Relaxed crystal structures

Mn7Fe (P4/mmm), relaxed in r2SCAN:
{"group": "P4/mmm", "cell": {"a": 4.259, "c": 6.091}, "sites": [["Fe", "1a", 0, 0, 0], ["Mn", "1b", 0, 0, 0.5], ["Mn", "1c", 0.5, 0.5, 0], ["Mn", "1d", 0.5, 0.5, 0.5], ["Mn", "4i", 0, 0.5, 0.2436]]}
